Relaxed structures: amorphous SiO2/HfO2 with an oxide layer of 50% Pa and 50% Ta

Each slab has the added oxide between SiO2 below and HfO2 above. Learned potentials melted, quenched and relaxed it. DFT then relaxed only its middle, for up to 12 steps.

A slab (Hf24O116Pa4Si24Ta4), relaxed in r2SCAN:
172
Lattice="10.5 0 0 0 10.5 0 0 0 30" pbc="T T F"
O 2.996 5.014 5.194
O 5.246 6.572 5.535
O 5.366 3.873 5.595
Si 4.455 5.193 5.897
O 7.318 8.254 6.129
O 0.257 4.085 6.158
O 7.016 1.911 6.334
Si 1.819 4.564 6.261
O 10.146 8.079 6.483
Si 5.887 7.631 6.619
O 3.101 0.407 6.715
O 2.465 3.141 6.783
Si 5.922 2.995 6.855
O 1.563 6.036 6.925
O 4.772 8.794 6.872
Si 8.675 8.676 6.967
O 8.685 10.321 7.016
O 2.119 8.527 7.301
Si 8.118 1.306 7.368
Si 0.922 7.451 7.364
Si 3.418 9.474 7.448
Si 3.167 1.871 7.463
O 9.255 2.443 7.479
O 4.739 2.2 7.611
Si 10.026 3.853 7.612
O 4.248 5.209 7.555
O 6.521 4.073 7.946
O 9.201 5.213 8.012
O 6.17 6.789 7.993
O 8.483 7.932 8.393
Si 5.619 5.339 8.465
O 7.323 1.287 8.782
O 0.644 3.569 8.766
O 2.486 1.594 8.918
Si 9.276 6.598 8.911
O 0.328 7.123 8.857
O 3.622 9.763 9.051
Si 3.28 0.547 9.92
O 5.026 5.662 9.98
O 0.421 1.018 10.123
Si 0.347 2.638 10.093
O 4.67 1.204 10.329
Si 7.98 1.631 10.275
O 9.196 2.766 10.344
O 2.848 7.518 10.286
O 8.835 6.297 10.453
O 0.517 9.039 10.496
O 8.613 0.177 10.747
Si 3.859 6.369 10.935
Si 10.208 10.368 11.002
O 1.521 3.014 11.149
Si 2.033 8.745 11.056
O 6.806 2.219 11.237
O 2.618 10.294 11.181
O 2.95 5.125 11.467
Si 5.303 1.761 11.689
Si 2.742 3.624 12.031
Si 9.151 6.358 12.05
O 4.193 2.89 12.133
O 4.38 7.134 12.275
O 10.293 5.252 12.421
O 9.701 7.806 12.499
O 2.033 8.325 12.608
O 10.338 10.327 12.636
O 5.489 0.605 12.805
O 7.821 6.106 12.96
O 2.075 3.632 13.53
Si 9.811 9.062 13.517
Ta 3.26 7.529 13.842
Ta 0.775 4.943 14.039
O 8.288 9.322 14.063
O 1.518 6.584 14.163
O 6.192 7.773 14.34
Si 7.188 6.492 14.403
O 3.959 9.256 14.425
Pa 6.261 9.95 14.411
O 3.969 5.881 14.498
O 7.318 1.21 14.831
O 0.049 8.781 14.925
O 9.8 4.581 15.043
O 6.408 5.215 15.026
O 2.749 1.01 15.475
Si 4.897 5.208 15.613
O 8.308 6.763 15.589
O 4.471 3.653 15.749
O 2.707 7.829 15.949
O 1.813 4.749 16.1
Ta 2.987 9.792 16.189
O 7 9.728 16.53
Ta 7.938 1.415 16.63
Pa 9.116 8.572 16.57
O 9.431 0.07 16.71
Pa 2.843 2.806 16.668
O 8.938 2.924 16.799
Hf 9.08 4.949 16.92
O 4.619 5.982 17.039
O 6.268 2.245 17.071
O 10.446 6.562 17.08
O 4.495 9.987 17.161
O 1.546 9.784 17.409
Pa 2.036 6.385 17.456
O 1.136 2.359 17.558
O 7.35 5.159 17.797
O 7.4 7.912 18.368
Hf 6.21 9.655 18.531
O 7.681 0.794 18.555
O 3.711 2.396 18.614
Hf 6 6.287 18.713
O 9.764 8.447 18.74
O 9.782 4.474 18.858
O 2.141 4.692 18.91
Hf 5.875 2.591 18.953
O 2.021 7.636 19.145
O 4.923 8.076 19.061
O 5.155 4.504 19.246
Hf 0.636 9.818 19.193
O 10.265 1.112 19.319
O 5.285 0.741 19.421
Hf 0.631 3.015 19.396
O 7.456 2.843 20.221
O 2.265 10.013 20.262
Hf 8.539 0.958 20.433
Hf 3.518 4.313 20.439
O 7.225 6.234 20.395
Hf 8.537 7.976 20.372
O 7.37 9.663 20.39
Hf 3.589 1.053 20.514
Hf 8.554 4.646 20.522
Hf 3.49 8.171 20.496
O 2.136 2.675 20.656
O 4.117 6.253 20.902
O 4.716 2.748 21.033
O 9.831 2.92 21.006
O 9.734 6.297 20.983
O 9.866 9.694 20.963
O 4.544 9.753 21.114
O 3.372 1.034 22.631
O 8.623 1.034 22.62
O 3.373 4.512 22.629
O 8.624 4.511 22.621
O 3.385 8.022 22.626
O 8.636 8.022 22.616
O 0.653 1.024 22.826
O 5.901 1.024 22.826
O 0.653 4.517 22.827
O 5.902 4.518 22.825
O 0.663 8.021 22.817
O 5.912 8.022 22.814
Hf 4.785 2.771 23.117
Hf 10.036 2.77 23.11
Hf 4.797 6.27 23.108
Hf 10.049 6.269 23.103
Hf 4.796 9.772 23.11
Hf 10.049 9.771 23.102
Hf 2.127 1.022 24.217
Hf 7.38 1.023 24.209
Hf 2.128 4.517 24.216
Hf 7.38 4.517 24.209
Hf 2.134 8.02 24.21
Hf 7.386 8.02 24.201
O 0.979 2.77 24.64
O 3.422 2.773 24.598
O 6.231 2.772 24.638
O 8.673 2.772 24.589
O 0.99 6.274 24.634
O 3.431 6.27 24.58
O 6.241 6.275 24.63
O 8.681 6.269 24.572
O 0.989 9.767 24.633
O 3.43 9.773 24.582
O 6.242 9.769 24.631
O 8.681 9.774 24.57

A slab (Hf24O116Pa4Si24Ta4), relaxed in r2SCAN:
172
Lattice="10.5 0 0 0 10.5 0 0 0 30" pbc="T T F"
O 10.183 8.895 5.319
O 0.717 1.18 5.543
O 9.416 6.224 5.591
O 10.373 3.712 5.668
O 7.665 4.291 5.94
O 4.187 0.811 6.037
Si 0.645 10.102 6.014
O 5.076 3.48 6.082
Si 9.2 7.764 6.085
O 7.568 8.087 6.139
O 2.51 2.918 6.219
Si 9.216 4.729 6.244
O 2.205 9.547 6.17
Si 0.905 2.618 6.345
O 4.89 8.663 6.492
Si 3.995 2.358 6.611
O 5.842 6.102 6.65
Si 6.223 4.49 6.688
Si 3.746 9.859 6.711
Si 6.169 7.696 6.948
O 10.27 10.38 7.348
O 9.73 7.758 7.62
O 9.373 4.705 7.874
O 0.59 2.769 7.965
O 4.166 2.169 8.232
O 6.368 3.982 8.216
O 3.679 10.112 8.331
Si 9.988 9.17 8.362
O 6.127 0.39 8.513
O 6.428 7.874 8.572
Si 10.389 3.931 8.887
Si 4.596 0.791 8.994
O 0.977 9.071 8.982
O 8.571 9.499 9.039
O 1.104 4.964 9.299
Si 7.465 0.109 9.537
Si 5.908 4.224 9.733
O 8.34 1.435 9.819
O 4.343 3.932 10.021
O 6.164 5.745 10.053
Si 6.577 7.268 10.079
O 9.608 3.538 10.206
O 4.336 0.729 10.576
O 1.99 7.323 10.588
Si 1.208 8.753 10.562
O 6.864 3.345 10.681
Si 1.353 5.809 10.665
O 8.09 7.325 10.685
Si 8.349 2.73 10.795
O 6.94 10.205 11.023
O 5.488 7.909 11.121
O 1.922 10.117 11.098
O 2.543 2.376 11.289
O 10.374 5.966 11.289
Si 2.956 0.817 11.423
Si 3.451 3.752 11.354
O 10.309 8.534 11.409
O 2.392 4.955 11.561
Si 9.376 7.182 11.672
O 8.654 2.679 12.38
O 4.554 3.817 12.537
Si 7.115 10.17 12.644
Si 5.582 7.815 12.747
O 3.235 0.546 13.001
O 8.486 0.302 13.138
O 6.956 8.62 13.114
O 5.584 6.275 13.227
O 8.901 6.784 13.171
O 5.855 0.441 13.388
O 4.419 8.724 13.479
O 0.696 2.139 13.77
Si 4.442 10.318 13.856
Ta 9.214 1.882 14.045
Ta 4.854 4.715 14.206
O 1.359 5.629 14.315
O 6.691 4.097 14.509
O 3.184 3.721 14.576
O 1.543 8.702 14.577
O 9.763 3.871 14.731
Pa 1.44 0.259 14.921
Pa 8.356 5.638 14.894
Ta 1.322 3.834 14.998
O 9.965 0.427 15.173
O 3.944 6.11 15.183
O 3.822 0.175 15.306
O 7.902 2.024 15.416
O 6.804 6.727 15.819
Pa 2.023 7.025 15.776
O 1.823 2.212 16.046
O 9.864 6.796 15.965
O 5.215 4.345 16.378
Ta 6.72 3.027 16.506
O 5.382 1.735 16.716
O 1.478 4.788 16.736
O 8.126 4.51 16.803
O 3.656 7.849 16.861
O 1.918 10.473 17.035
Hf 3.448 1.504 17.066
Pa 5.22 6.427 17.228
Si 9.866 7.519 17.417
O 0.915 8.043 17.537
O 8.82 8.701 17.611
O 7.184 2.806 18.376
O 2.999 2.945 18.429
O 9.689 6.323 18.568
O 5.871 7.967 18.603
O 3.332 5.818 18.697
O 3.556 0.524 18.844
Hf 1.743 4.431 18.838
O 6.681 5.598 18.8
O 10.207 0.692 18.864
O 10.327 3.656 18.898
Hf 8.412 4.431 18.941
Hf 1.486 9.888 18.938
O 6.741 0.115 19.111
Hf 8.646 9.83 19.274
Hf 4.928 9.57 19.494
O 2.971 8.641 19.554
O 0.061 8.818 19.894
Hf 6.743 1.833 20.347
Hf 3.359 1.981 20.408
Hf 10.308 2.052 20.378
O 5.091 2.907 20.364
Hf 3.372 6.887 20.447
Hf 6.601 6.9 20.391
O 8.206 8.2 20.407
O 8.441 3.034 20.499
Hf 10.004 7.045 20.489
O 1.658 3.176 20.558
O 1.414 6.007 20.618
O 1.574 0.561 20.724
O 8.451 5.674 20.814
O 8.592 0.56 20.932
O 4.961 5.725 20.936
O 5.055 8.229 20.932
O 4.962 0.466 20.96
O 3.238 1.657 22.537
O 6.737 1.655 22.538
O 10.244 1.66 22.539
O 3.236 6.907 22.536
O 6.741 6.904 22.533
O 10.248 6.909 22.537
O 3.235 4.38 22.734
O 6.737 4.377 22.73
O 10.238 4.38 22.73
O 3.239 9.63 22.737
O 6.738 9.627 22.731
O 10.24 9.63 22.736
Hf 1.489 0.245 23.023
Hf 4.987 0.243 23.022
Hf 8.488 0.242 23.023
Hf 1.487 5.497 23.02
Hf 4.985 5.492 23.016
Hf 8.486 5.492 23.018
Hf 3.234 2.907 24.122
Hf 6.735 2.906 24.122
Hf 10.238 2.909 24.123
Hf 3.239 8.156 24.122
Hf 6.738 8.153 24.12
Hf 10.241 8.158 24.124
O 1.488 1.615 24.495
O 4.986 1.61 24.495
O 8.484 1.611 24.494
O 1.484 4.057 24.549
O 4.986 4.052 24.544
O 8.486 4.053 24.545
O 1.488 6.863 24.496
O 4.989 6.859 24.489
O 8.489 6.861 24.489
O 4.99 9.3 24.547
O 8.486 9.302 24.548
O 1.49 9.306 24.552

A slab (Hf24O116Pa4Si24Ta4), relaxed in r2SCAN:
172
Lattice="10.5 0 0 0 10.5 0 0 0 30" pbc="T T F"
O 1.71 0.561 5.326
O 2.025 3.406 5.453
O 2.77 6.049 5.715
O 9.518 6.581 5.705
O 8.828 3.955 5.764
O 4.935 7.755 5.829
O 2.35 8.626 5.833
O 10.242 9.147 5.799
Si 1.447 2 6.046
O 10.325 1.927 6.169
Si 1.227 9.735 6.169
O 7.623 1.511 6.274
Si 3.375 7.465 6.284
Si 2.111 4.739 6.429
O 7.717 8.217 6.38
Si 8.882 2.516 6.541
Si 9.522 5.212 6.548
Si 9.323 7.994 6.488
Si 6.15 8.318 6.8
O 0.576 4.932 6.928
O 5.924 9.937 6.892
Si 6.875 0.625 7.44
O 2.175 1.933 7.504
O 3.033 4.495 7.725
O 1.116 10.161 7.758
O 8.635 5.38 7.915
O 3.365 7.484 7.909
O 9.944 7.774 7.994
O 8.842 2.826 8.139
O 5.944 7.46 8.18
O 8.086 10.448 8.285
O 5.98 1.523 8.432
Si 1.67 0.915 8.656
Si 8.258 4.146 8.891
Si 4.543 7.228 8.998
O 6.67 3.954 9.114
Si 3.389 4.426 9.292
O 2.983 0.203 9.362
Si 5.8 2.669 9.55
O 4.275 3.114 9.569
Si 10.101 7.963 9.57
O 4.261 5.772 9.655
O 0.888 1.765 9.783
Si 8.396 10.297 9.883
O 1.108 7.537 10.029
O 9.812 9.516 9.963
O 4.362 8.405 10.112
O 2.096 4.128 10.227
O 8.99 4.326 10.292
O 9.085 7.103 10.512
Si 3.503 9.735 10.524
O 8.58 1.227 10.639
O 7.183 9.521 10.638
Si 1.458 2.797 10.944
O 6.226 2.228 11.044
O 4.512 0.012 11.537
O 2.265 9.312 11.496
Si 1.538 7.862 11.572
Si 7.597 1.798 11.809
Si 9.351 4.111 11.837
O 2.476 1.934 11.857
O 0.291 3.382 11.903
Si 9.258 7.125 12.147
O 2.532 6.792 12.254
O 8.274 3.096 12.513
O 0.184 7.853 12.459
O 9.284 5.544 12.611
Pa 6.381 9.238 12.625
O 7.292 0.658 12.903
O 8.134 8.023 12.852
Ta 3.63 1.003 13.103
O 5.662 7.397 13.439
O 4.428 2.572 13.7
Si 2.466 6.662 13.894
O 4.899 10.107 13.99
O 2.447 0.343 14.291
O 1.283 5.655 14.29
O 3.845 5.798 14.332
O 2.644 8.083 14.579
Si 5.217 6.657 14.795
Hf 4.284 3.851 15.184
O 5.977 5.351 15.376
Hf 3.533 9.631 15.664
O 0.04 2.672 15.803
Pa 0.111 4.853 15.898
O 9.537 10.062 15.852
O 8.494 4.096 16.047
O 4.973 7.76 15.951
O 2.595 3.909 16.125
O 6.913 0.999 16.159
O 4.011 1.143 16.224
O 10.118 6.842 16.172
Pa 8.841 1.66 16.42
O 5.476 3.243 16.581
O 2.058 9.278 17.086
Hf 6.966 4.54 17.238
O 7.642 8.422 17.324
Pa 9.875 8.741 17.298
O 4.998 9.789 17.307
Ta 5.446 1.294 17.459
Ta 5.856 8.101 17.847
O 0.552 4.594 17.975
O 7.294 2.664 18.108
O 5.97 6.171 18.099
O 9.48 0.733 18.179
Hf 2.588 3.723 18.185
O 2.994 5.655 18.297
O 4.315 2.453 18.632
O 8.273 5.322 18.61
O 10.168 7.27 18.784
O 4.017 7.924 18.834
O 1.443 2.208 18.872
Ta 2.617 9.237 18.951
O 6.533 0.483 19.105
O 0.634 9.692 19.373
O 3.493 0.19 19.503
Hf 9.953 5.01 19.68
O 6.449 8.18 19.703
Hf 0.001 1.35 19.905
O 9.407 3.13 19.998
Hf 6.849 6.053 20.14
Hf 3.158 6.176 20.142
Hf 7.066 2.328 20.199
O 2.992 3.998 20.241
O 6.437 4.15 20.174
O 2.148 8.083 20.431
Hf 3.395 2.009 20.544
Hf 0.078 8.001 20.612
O 8.838 8.998 20.603
Hf 7.124 9.793 20.707
O 1.066 5.966 20.77
O 8.427 0.973 20.999
O 5.011 6.229 20.997
O 8.746 6.19 20.986
O 1.628 1.127 21.119
O 5.308 1.362 21.091
O 3.379 2.398 22.685
O 6.88 2.405 22.69
O 10.373 2.402 22.679
O 3.388 7.646 22.68
O 10.378 7.648 22.675
O 6.895 7.653 22.684
O 3.384 5.119 22.881
O 6.883 5.126 22.887
O 10.383 5.12 22.877
O 3.386 10.371 22.872
O 6.884 10.375 22.88
O 10.381 10.374 22.869
Hf 1.632 0.987 23.158
Hf 5.135 0.99 23.171
Hf 8.632 0.994 23.164
Hf 1.633 6.233 23.162
Hf 5.135 6.237 23.169
Hf 8.637 6.241 23.166
Hf 3.38 3.648 24.273
Hf 10.38 3.649 24.268
Hf 6.881 3.655 24.277
Hf 3.386 8.9 24.263
Hf 6.889 8.903 24.269
Hf 10.384 8.902 24.259
O 1.625 2.353 24.634
O 5.127 2.356 24.646
O 8.633 2.36 24.642
O 1.634 7.605 24.628
O 5.139 7.606 24.639
O 8.644 7.609 24.641
O 1.631 4.796 24.696
O 5.128 4.799 24.701
O 8.634 4.803 24.698
O 1.635 10.047 24.683
O 5.135 10.047 24.693
O 8.637 10.053 24.691

A slab (Hf24O116Pa4Si24Ta4), relaxed in r2SCAN:
172
Lattice="10.5 0 0 0 10.5 0 0 0 30" pbc="T T F"
O 8.546 9.016 5.254
O 9.991 1.163 5.451
O 8.214 6.169 5.484
O 1.482 3.083 5.879
O 9.409 3.753 5.896
Si 7.879 7.685 6.017
Si 9.007 10.452 6.005
O 6.736 4.058 6.079
O 7.59 0.715 6.222
Si 10.462 2.546 6.24
O 2.165 5.665 6.163
O 6.249 7.796 6.173
Si 8.198 4.75 6.326
O 4.088 3.887 6.5
O 3.49 7.952 6.466
Si 2.477 4.132 6.647
O 5.176 10.099 6.689
Si 4.969 8.501 6.91
Si 5.566 3.624 7.128
Si 2.273 7.023 7.061
O 0.841 7.789 7.11
Si 6.334 0.602 7.24
O 9.816 9.944 7.33
O 5.664 2.043 7.441
O 8.616 7.689 7.455
O 10.492 2.224 7.822
Si 10.016 8.405 7.831
O 8.33 4.993 7.943
O 2.137 4.033 8.232
O 5.89 4.426 8.527
O 4.992 8.235 8.499
O 6.987 0.029 8.605
O 2.608 6.528 8.586
Si 7.31 4.896 9.207
Si 0.767 2.038 9.309
Si 2.214 5.19 9.387
O 10.233 8.142 9.384
O 0.838 0.433 9.563
O 2.918 9.293 9.848
O 2.309 2.32 9.925
Si 4.426 8.642 9.96
O 0.769 5.275 10.1
O 7.433 3.589 10.197
O 7.44 6.152 10.224
Si 7.014 10.256 10.192
O 4.946 2.487 10.259
O 10.332 2.851 10.355
O 3.35 4.66 10.411
O 8.346 9.46 10.604
O 5.578 9.609 10.598
Si 1.72 10.085 10.64
Si 3.497 3.066 10.731
Si 9.7 8.605 10.832
Si 6.437 2.569 10.935
O 7.159 1.147 10.958
O 4.307 7.405 10.991
Si 0.075 4.24 11.174
O 0.542 9.286 11.454
O 9.166 4.82 11.696
Si 8.23 6.131 11.684
O 2.552 0.387 11.789
O 9.242 7.389 11.777
O 3.544 2.943 12.37
O 2.143 6.775 12.441
O 6.156 2.859 12.518
O 1.031 4.109 12.45
Si 3.636 7.353 12.468
O 7.227 6.137 12.947
O 3.657 8.875 13.091
Si 3.177 10.409 13.194
Si 4.787 2.478 13.296
O 4.475 6.304 13.399
O 4.516 0.841 13.615
Hf 1.606 5.44 13.802
O 2.044 0.197 14.312
O 10.232 5.637 14.438
Ta 6.08 6.428 14.494
O 4.961 3.142 14.747
O 6.032 8.146 14.76
O 2.439 4.105 15.07
O 2.256 6.966 15.253
O 9.051 3.085 15.647
O 10.355 0.11 15.721
O 7.519 5.702 15.734
O 7.446 0.508 15.809
Ta 9.209 4.929 15.787
O 3.577 9.562 16.045
O 4.828 5.796 16.061
Ta 1.793 0.216 16.195
Pa 5.385 0.276 16.173
O 3.297 1.55 16.454
Pa 3.822 3.747 16.48
Pa 9.121 1.267 16.821
Pa 3.35 7.426 16.784
O 0.868 1.713 17.237
O 5.771 2.159 17.151
O 1.467 9.122 17.21
O 5.883 9.065 17.177
O 10.184 5.235 17.31
O 2.603 5.444 17.469
O 9.536 2.772 18.601
O 10.046 0.185 18.828
O 7.408 0.383 18.814
O 4.605 3.91 18.754
Hf 0.945 5.671 18.829
O 4.784 7.195 18.778
O 4.854 0.276 18.866
O 2.208 7.418 18.898
O 10.217 7.36 18.907
O 7.168 3.842 18.99
O 7.318 7.214 19.042
O 2.046 0.376 19.094
O 1.696 3.623 19.069
Hf 6.011 2.056 19.165
Hf 0.831 9.033 19.241
Hf 6.083 9.001 19.163
Ta 0.777 1.919 19.284
Hf 6.07 5.543 19.347
O 9.873 5.285 20.236
Hf 8.69 0.22 20.446
Hf 8.693 3.645 20.36
Hf 3.338 3.807 20.426
Hf 8.815 7.184 20.393
Hf 3.53 0.289 20.459
Hf 3.498 7.261 20.476
O 4.58 2.107 20.616
O 4.628 8.988 20.625
O 9.852 9.012 20.711
O 10.004 1.928 20.797
O 4.654 5.508 20.759
O 2.106 5.568 20.775
O 7.348 9.094 20.847
O 2.101 2.028 20.907
O 7.363 1.982 20.86
O 7.397 5.491 20.922
O 2.113 9.004 20.891
O 3.26 0.257 22.548
O 3.259 3.76 22.55
O 3.261 7.259 22.548
O 8.512 0.259 22.557
O 8.509 3.762 22.557
O 8.512 7.258 22.556
O 0.733 0.264 22.748
O 5.984 0.266 22.748
O 0.731 3.763 22.745
O 5.984 3.765 22.748
O 0.733 7.263 22.747
O 5.985 7.265 22.75
Hf 1.847 2.014 23.033
Hf 7.099 2.014 23.04
Hf 1.848 5.513 23.033
Hf 7.099 5.514 23.042
Hf 1.849 9.013 23.033
Hf 7.1 9.014 23.041
Hf 4.511 0.262 24.133
Hf 9.764 0.263 24.14
Hf 4.512 3.763 24.134
Hf 9.764 3.763 24.139
Hf 4.512 7.263 24.135
Hf 9.764 7.263 24.139
O 3.217 2.011 24.503
O 8.468 2.015 24.513
O 3.219 5.515 24.505
O 8.469 5.515 24.515
O 3.219 9.011 24.506
O 8.47 9.011 24.514
O 0.41 2.014 24.561
O 5.658 2.014 24.561
O 0.412 5.512 24.56
O 5.659 5.513 24.562
O 0.411 9.014 24.56
O 5.658 9.016 24.561

A slab (Hf24O116Pa4Si24Ta4), relaxed in r2SCAN:
172
Lattice="10.5 0 0 0 10.5 0 0 0 30" pbc="T T F"
O 1.194 2.421 5.322
O 9.444 0.815 5.681
O 3.773 2.955 5.747
O 1.853 4.984 5.704
O 1.628 7.661 5.799
Si 2.246 3.444 6.039
O 3.962 6.274 6.026
O 5.391 8.342 5.955
O 7.312 9.922 5.98
O 5.031 0.62 6.096
Si 0.433 1.247 6.143
O 1.341 10.381 6.1
O 9.752 8.802 6.27
Si 2.404 6.354 6.394
O 6.418 5.698 6.527
Si 0.856 8.887 6.538
Si 8.786 10.09 6.533
Si 5.823 9.786 6.569
Si 4.861 2.137 6.654
O 6.269 3.005 6.666
Si 5.295 6.881 6.669
Si 6.443 4.4 7.519
O 0.125 1.775 7.647
O 2.088 3.343 7.638
O 2.34 6.485 8.023
O 1.108 8.76 8.135
O 8.699 10.322 8.148
O 4.353 1.982 8.205
O 5.719 9.681 8.198
O 5.27 7.155 8.271
O 5.158 4.375 8.514
O 7.704 4.504 8.55
Si 0.986 2.712 8.627
Si 1.553 7.498 9.037
Si 5.941 8.342 9.127
Si 4.771 3.007 9.348
O 0.121 3.906 9.274
O 7.542 8.337 9.394
O 0.328 6.593 9.564
Si 8.407 9.702 9.622
O 1.741 1.869 9.764
O 5.85 2.107 10.165
Si 7.768 4.364 10.167
Si 10.463 5.21 10.3
O 2.461 7.928 10.267
O 8.262 2.859 10.541
O 3.858 3.652 10.506
O 9.718 9.273 10.479
O 7.641 0.274 10.597
O 5.251 8.34 10.568
O 8.901 5.36 10.694
O 6.357 4.699 10.891
Si 7.175 1.762 11.015
O 2.782 10.347 11.08
Si 1.845 1.154 11.184
Si 4.82 4.542 11.48
O 4.184 6.006 11.512
Si 2.508 8.84 11.591
O 0.35 0.771 11.694
O 0.735 5.166 11.734
Si 4.891 7.418 11.85
Si 10.276 9.77 11.922
O 2.541 2.07 12.314
O 1.057 8.833 12.343
O 3.693 8.29 12.549
O 6.946 2.012 12.622
O 6.255 7.032 12.627
O 4.984 3.748 12.87
O 9.136 9.768 13.065
Si 1.02 4.952 13.316
Si 6.306 3.168 13.603
O 2.534 4.488 13.586
O 0.313 3.521 13.829
O 7.208 4.529 13.888
Ta 1.98 2.595 14.014
Ta 6.941 6.386 14.32
O 0.68 6.136 14.386
O 8.754 7.106 14.428
O 1.307 0.91 14.552
O 6.761 8.54 14.598
O 5.02 6.397 14.849
Ta 8.576 9.243 14.818
O 5.87 2.505 15.005
O 3.823 9.676 15.064
O 0.048 8.912 15.27
O 3.201 2.687 15.51
O 7.657 0.139 15.595
Hf 1.956 9.877 15.671
Hf 5.632 9.842 15.757
Pa 10.297 6.853 16.13
O 7.091 6.117 16.291
Ta 4.687 2.624 16.608
O 9.513 4.919 16.587
O 8.649 8.337 16.689
Pa 4.699 6.323 16.844
O 1.889 8.041 16.852
O 5.274 0.911 16.992
O 5.565 4.304 16.956
O 2.364 0.557 17.123
O 2.968 5.164 17.098
O 5.645 8.374 17.096
Pa 7.889 4.593 17.905
O 8.909 2.691 18.42
O 3.678 2.805 18.396
O 8.924 6.549 18.427
Pa 7.548 8.261 18.549
O 6.3 6.245 18.721
O 0.968 6.271 18.702
O 8.771 10.078 18.689
O 6.385 2.841 18.752
O 1.146 2.869 18.841
O 0.885 9.875 18.843
Hf 2.255 4.569 18.885
Hf 2.036 8.146 18.858
O 6.335 10.071 18.909
Hf 2.27 1.036 19.029
O 3.682 6.888 19.013
Hf 7.606 1.224 19.137
O 3.384 9.573 19.326
O 8.956 4.629 20.032
Hf 4.966 2.945 20.211
Hf 10.141 2.931 20.223
Hf 10.078 6.354 20.236
O 3.712 4.609 20.26
Hf 10.059 9.928 20.306
O 3.778 1.275 20.424
Hf 5.075 6.234 20.351
O 8.9 8.138 20.367
Hf 4.974 10.057 20.352
O 8.947 1.244 20.609
O 0.961 1.114 20.74
O 0.926 4.661 20.741
O 0.984 8.059 20.71
O 5.915 8.14 20.689
O 6.269 1.229 20.788
O 6.174 4.602 20.829
O 5.017 2.898 22.42
O 10.268 2.899 22.418
O 5.016 6.401 22.418
O 10.266 6.401 22.417
O 5.016 9.898 22.417
O 10.267 9.901 22.416
O 2.295 2.892 22.614
O 7.545 2.893 22.615
O 2.295 6.391 22.614
O 7.545 6.391 22.616
O 2.295 9.892 22.614
O 7.545 9.892 22.613
Hf 1.181 1.142 22.903
Hf 6.432 1.141 22.902
Hf 1.182 4.642 22.902
Hf 6.432 4.643 22.903
Hf 1.183 8.142 22.9
Hf 6.432 8.142 22.902
Hf 3.768 2.891 24.004
Hf 9.019 2.892 24.004
Hf 3.767 6.391 24.003
Hf 9.018 6.392 24.002
Hf 3.768 9.89 24.002
Hf 9.018 9.892 24.003
O 2.623 1.141 24.428
O 5.064 1.143 24.374
O 7.873 1.142 24.427
O 10.314 1.147 24.376
O 2.622 4.641 24.428
O 5.063 4.646 24.375
O 7.873 4.642 24.431
O 10.314 4.647 24.372
O 2.622 8.14 24.426
O 5.063 8.146 24.375
O 7.873 8.142 24.428
O 10.314 8.147 24.373
